Relaxed crystal structures

HoU2Ni9 (R-3m), relaxed in r2SCAN:
{"group": "R-3m", "cell": {"a": 4.85, "c": 24.211}, "sites": [["Ho", "3a", 0, 0, 0], ["U", "6c", 0, 0, 0.1393], ["Ni", "3b", 0, 0, 0.5], ["Ni", "6c", 0, 0, 0.3331], ["Ni", "18h", 0.1661, 0.8339, 0.2504]]}

PaNi3 (R-3m), relaxed in r2SCAN:
{"group": "R-3m", "cell": {"a": 4.841, "c": 24.594}, "sites": [["Pa", "3a", 0, 0, 0], ["Pa", "6c", 0, 0, 0.1394], ["Ni", "3b", 0, 0, 0.5], ["Ni", "6c", 0, 0, 0.3328], ["Ni", "18h", 0.1672, 0.8328, 0.251]]}

LiMn2Ni9 (P4/mmm), relaxed in r2SCAN:
{"group": "P4/mmm", "cell": {"a": 3.542, "c": 10.464}, "sites": [["Li", "1a", 0, 0, 0], ["Mn", "2g", 0, 0, 0.3303], ["Ni", "1c", 0.5, 0.5, 0], ["Ni", "2e", 0, 0.5, 0.5], ["Ni", "2h", 0.5, 0.5, 0.3306], ["Ni", "4i", 0, 0.5, 0.1615]]}

MnNi6Al (P4/mmm), relaxed in r2SCAN:
{"group": "P4/mmm", "cell": {"a": 3.544, "c": 7.05}, "sites": [["Mn", "1a", 0, 0, 0], ["Ni", "1c", 0.5, 0.5, 0], ["Ni", "1d", 0.5, 0.5, 0.5], ["Ni", "4i", 0, 0.5, 0.2519], ["Al", "1b", 0, 0, 0.5]]}

FeNi12Ge3 (P4/mmm), relaxed in r2SCAN:
{"group": "P4/mmm", "cell": {"a": 3.533, "c": 14.099}, "sites": [["Fe", "1a", 0, 0, 0], ["Ni", "1c", 0.5, 0.5, 0], ["Ni", "1d", 0.5, 0.5, 0.5], ["Ni", "2h", 0.5, 0.5, 0.2498], ["Ni", "4i", 0, 0.5, 0.1228], ["Ni", "4i", 0, 0.5, 0.3746], ["Ge", "1b", 0, 0, 0.5], ["Ge", "2g", 0, 0, 0.2494]]}

FeNi12Ge3 (Im-3m), relaxed in r2SCAN:
{"group": "Im-3m", "cell": {"a": 7.059}, "sites": [["Fe", "2a", 0, 0, 0], ["Ge", "6b", 0, 0.5, 0.5], ["Ni", "24h", 0, 0.249, 0.249]]}

FeNi12Sn3 (P4/mmm), relaxed in r2SCAN:
{"group": "P4/mmm", "cell": {"a": 3.659, "c": 14.51}, "sites": [["Fe", "1a", 0, 0, 0], ["Ni", "1c", 0.5, 0.5, 0], ["Ni", "1d", 0.5, 0.5, 0.5], ["Ni", "2h", 0.5, 0.5, 0.2442], ["Ni", "4i", 0, 0.5, 0.1133], ["Ni", "4i", 0, 0.5, 0.3717], ["Sn", "1b", 0, 0, 0.5], ["Sn", "2g", 0, 0, 0.2435]]}

FeNi12Si3 (P4/mmm), relaxed in r2SCAN:
{"group": "P4/mmm", "cell": {"a": 3.482, "c": 13.887}, "sites": [["Fe", "1a", 0, 0, 0], ["Ni", "1c", 0.5, 0.5, 0], ["Ni", "1d", 0.5, 0.5, 0.5], ["Ni", "2h", 0.5, 0.5, 0.2522], ["Ni", "4i", 0, 0.5, 0.1273], ["Ni", "4i", 0, 0.5, 0.3757], ["Si", "1b", 0, 0, 0.5], ["Si", "2g", 0, 0, 0.2515]]}
